Relaxed structures from a DFT study of gaseous CoCl2(C2H4); name: dichloro(ethylene)cobalt

They can include metastable forms and fragments. An ion may have rearranged or come apart. Learned potentials proposed many of the starting structures.

The neutral form of CoCl2(C2H4) (2 C, 2 Cl, 1 Co and 4 H atoms, quartet), relaxed in ωB97X-D3(BJ):
9
pbc="F F F"
Co -0.542 -0.961 0.915
Cl 0.37 -0.463 2.791
Cl -1.731 -2.213 -0.36
C 0.871 0.229 -0.606
C -0.25 0.958 -0.488
H 0.978 -0.509 -1.395
H 1.719 0.395 0.051
H -0.335 1.734 0.268
H -1.08 0.83 -1.176

The cation of CoCl2(C2H4) (2 C, 2 Cl, 1 Co and 4 H atoms, charge +1, quintet), relaxed in ωB97X-D3(BJ):
9
pbc="F F F"
Co -0.486 -0.95 0.854
Cl 0.091 -0.525 2.765
Cl -1.604 -2.308 -0.181
C 0.872 0.224 -0.648
C -0.231 0.989 -0.453
H 0.926 -0.48 -1.476
H 1.768 0.37 -0.051
H -0.247 1.766 0.307
H -1.089 0.915 -1.117

The anion of CoCl2(C2H4) (2 C, 2 Cl, 1 Co and 4 H atoms, charge -1, triplet), relaxed in ωB97X-D3(BJ):
9
pbc="F F F"
Co 0.057 -0.529 0.949
Cl -0.672 0.512 2.828
Cl 0.894 -2.636 0.985
C -0.315 0.946 -0.387
C 0.232 -0.156 -1.033
H 0.299 1.799 -0.113
H -1.386 1.125 -0.39
H 1.288 -0.195 -1.281
H -0.397 -0.868 -1.558

The neutral form of CoCl(C2H4) (2 C, 1 Cl, 1 Co and 4 H atoms, triplet), relaxed in ωB97X-D3(BJ):
8
pbc="F F F"
Co 0.795 -0.955 -0.09
Cl 2.148 -2.588 -0.232
C 0.09 0.966 -0.021
C -0.959 0.081 0.116
H 0.544 1.435 0.847
H 0.32 1.417 -0.982
H -1.58 -0.187 -0.734
H -1.357 -0.169 1.095

The cation of CoCl(C2H4) (2 C, 1 Cl, 1 Co and 4 H atoms, charge +1, quartet), relaxed in ωB97X-D3(BJ):
8
pbc="F F F"
Co 0.905 -1.078 -0.097
Cl 2.222 -2.651 -0.264
C 0.012 1.025 -0.059
C -0.999 0.153 0.173
H 0.555 1.492 0.762
H 0.23 1.384 -1.064
H -1.626 -0.215 -0.638
H -1.298 -0.109 1.187

The anion of CoCl(C2H4) (2 C, 1 Cl, 1 Co and 4 H atoms, charge -1, doublet), relaxed in ωB97X-D3(BJ):
8
pbc="F F F"
Co 0.575 -1.077 -0.179
Cl 1.605 -2.994 -0.515
C 0.36 0.847 0.134
C -0.911 0.183 0.043
H 0.714 1.208 1.101
H 0.694 1.476 -0.694
H -1.536 0.327 -0.84
H -1.5 0.029 0.95
